Relaxed surfaces of Cu2ZnSiTe4 (I-42m)

Miller indices refer to the conventional cell with roughly a = 6.0 Å, c = 11.9 Å. A slab's termination, or an adsorbate's site, needn't be the most stable one. Unless it was free, the lattice is the bulk crystal's, which may come from another functional.

A (102) slab (8 Cu, 4 Si, 16 Te and 4 Zn atoms), relaxed in r2SCAN with the first 16 atoms held:
32
Lattice="5.9788 0 0 0 16.8691 0 0 0 20.7321" pbc="T T F"
Te 4.435 12.638 9.239
Cu 2.989 2.098 9.312
Te 4.533 4.134 9.308
Zn 2.989 6.316 9.312
Te 4.533 8.497 9.315
Cu 2.989 10.533 9.312
Si 2.989 14.75 9.312
Te 4.435 16.862 9.385
Te 1.445 2.085 11.347
Si 0 4.197 11.42
Cu 0 8.414 11.42
Te 1.544 10.449 11.417
Zn 0 12.631 11.42
Te 1.544 14.813 11.424
Cu 0 16.848 11.42
Te 1.445 6.308 11.493
Te 1.761 2.214 6.99
Te 1.586 6.396 7.025
Te 1.576 10.561 7.084
Te 1.743 14.756 7.122
Zn 0.507 0.16 7.754
Cu 0.544 4.226 7.775
Si 0.497 8.483 7.759
Cu 0.46 12.7 7.764
Zn 3.497 1.917 12.978
Cu 3.449 6.247 12.968
Si 3.487 10.464 12.973
Cu 3.533 14.72 12.957
Te 4.733 4.191 13.61
Te 4.565 8.386 13.649
Te 4.575 12.551 13.707
Te 4.751 16.733 13.742

A (102) slab (8 Cu, 4 Si, 16 Te and 4 Zn atoms), relaxed in r2SCAN with the first 16 atoms held:
32
Lattice="5.9788 0 0 0 16.8691 0 0 0 20.7321" pbc="T T F"
Te 1.761 2.214 5.74
Te 1.586 6.396 5.775
Te 1.576 10.561 5.834
Te 1.743 14.756 5.872
Zn 0.507 0.16 6.504
Cu 0.544 4.226 6.525
Si 0.497 8.483 6.509
Cu 0.46 12.7 6.514
Te 4.435 12.638 7.989
Cu 2.989 2.098 8.062
Te 4.533 4.134 8.058
Zn 2.989 6.316 8.062
Te 4.533 8.497 8.065
Cu 2.989 10.533 8.062
Si 2.989 14.75 8.062
Te 4.435 16.862 8.135
Te 1.418 2.058 10.113
Te 1.49 10.459 10.145
Zn 0.034 12.795 10.134
Si 0.034 4.199 10.173
Te 1.427 6.371 10.219
Te 1.557 14.918 10.178
Cu 5.846 8.424 10.335
Cu 5.756 0.017 10.359
Si 3.493 10.471 11.621
Zn 3.483 1.934 11.742
Cu 3.424 6.272 11.702
Cu 3.538 14.745 11.719
Te 4.722 4.217 12.338
Te 4.585 12.554 12.391
Te 4.46 8.408 12.513
Te 4.656 16.754 12.659

A (102) slab with H added as an adsorbate (8 Cu, 1 H, 4 Si, 16 Te and 4 Zn atoms, net moment 0.3 μB), relaxed in r2SCAN with the first 16 atoms held:
33
Lattice="5.9788 0 0 0 16.8691 0 0 0 20.7321" pbc="T T F"
Te 1.761 2.214 5.74
Te 1.586 6.396 5.775
Te 1.576 10.561 5.834
Te 1.743 14.756 5.872
Zn 0.507 0.16 6.504
Cu 0.544 4.226 6.525
Si 0.497 8.483 6.509
Cu 0.46 12.7 6.514
Te 4.435 12.638 7.989
Cu 2.989 2.098 8.062
Te 4.533 4.134 8.058
Zn 2.989 6.316 8.062
Te 4.533 8.497 8.065
Cu 2.989 10.533 8.062
Si 2.989 14.75 8.062
Te 4.435 16.862 8.135
Te 1.422 2.075 10.112
Te 1.514 10.472 10.105
Si 0.026 4.234 10.174
Te 1.456 6.384 10.216
Zn 5.917 12.644 10.228
Te 1.514 14.845 10.157
Cu 5.797 0.004 10.346
Cu 5.885 8.448 10.319
Zn 3.483 2.001 11.739
Cu 3.44 6.375 11.722
Cu 3.468 14.782 11.715
Si 3.032 10.575 12.148
Te 4.72 4.277 12.334
Te 4.49 8.535 12.44
Te 4.542 12.609 12.457
Te 4.654 16.795 12.611
H 2.095 10.651 13.299

A (102) slab (8 Cu, 4 Si, 16 Te and 4 Zn atoms), relaxed in HSE06+D4 with the first 16 atoms held:
32
Lattice="5.9788 0 0 0 16.8691 0 0 0 20.7321" pbc="T T F"
Te 1.761 2.214 5.74
Te 1.586 6.396 5.775
Te 1.576 10.561 5.834
Te 1.743 14.756 5.872
Zn 0.507 0.16 6.504
Cu 0.544 4.226 6.525
Si 0.497 8.483 6.509
Cu 0.46 12.7 6.514
Te 4.435 12.638 7.989
Cu 2.989 2.098 8.062
Te 4.533 4.134 8.058
Zn 2.989 6.316 8.062
Te 4.533 8.497 8.065
Cu 2.989 10.533 8.062
Si 2.989 14.75 8.062
Te 4.435 16.862 8.135
Te 1.404 2.092 10.089
Si 0.03 4.201 10.128
Te 1.479 10.462 10.131
Zn 0.058 12.801 10.082
Te 1.565 14.917 10.135
Te 1.397 6.351 10.172
Cu 5.758 0.038 10.347
Cu 5.852 8.415 10.319
Cu 3.407 6.265 11.646
Si 3.488 10.482 11.552
Zn 3.488 1.937 11.689
Cu 3.539 14.768 11.69
Te 4.751 4.223 12.276
Te 4.587 12.53 12.323
Te 4.413 8.444 12.475
Te 4.659 16.778 12.647

A (102) slab with H added as an adsorbate (8 Cu, 1 H, 4 Si, 16 Te and 4 Zn atoms), relaxed in HSE06+D4 with the first 16 atoms held:
33
Lattice="5.9788 0 0 0 16.8691 0 0 0 20.7321" pbc="T T F"
Te 1.761 2.214 5.74
Te 1.586 6.396 5.775
Te 1.576 10.561 5.834
Te 1.743 14.756 5.872
Zn 0.507 0.16 6.504
Cu 0.544 4.226 6.525
Si 0.497 8.483 6.509
Cu 0.46 12.7 6.514
Te 4.435 12.638 7.989
Cu 2.989 2.098 8.062
Te 4.533 4.134 8.058
Zn 2.989 6.316 8.062
Te 4.533 8.497 8.065
Cu 2.989 10.533 8.062
Si 2.989 14.75 8.062
Te 4.435 16.862 8.135
Te 1.402 2.09 10.084
Si 0.018 4.226 10.133
Te 1.515 10.465 10.083
Te 1.515 14.835 10.112
Te 1.427 6.356 10.176
Zn 5.935 12.627 10.184
Cu 5.809 0.001 10.321
Cu 5.891 8.447 10.301
Zn 3.483 1.997 11.672
Cu 3.417 6.359 11.686
Cu 3.458 14.75 11.681
Si 3.036 10.586 12.093
Te 4.74 4.266 12.281
Te 4.459 8.548 12.392
Te 4.572 12.578 12.41
Te 4.638 16.794 12.569
H 2.104 10.684 13.242
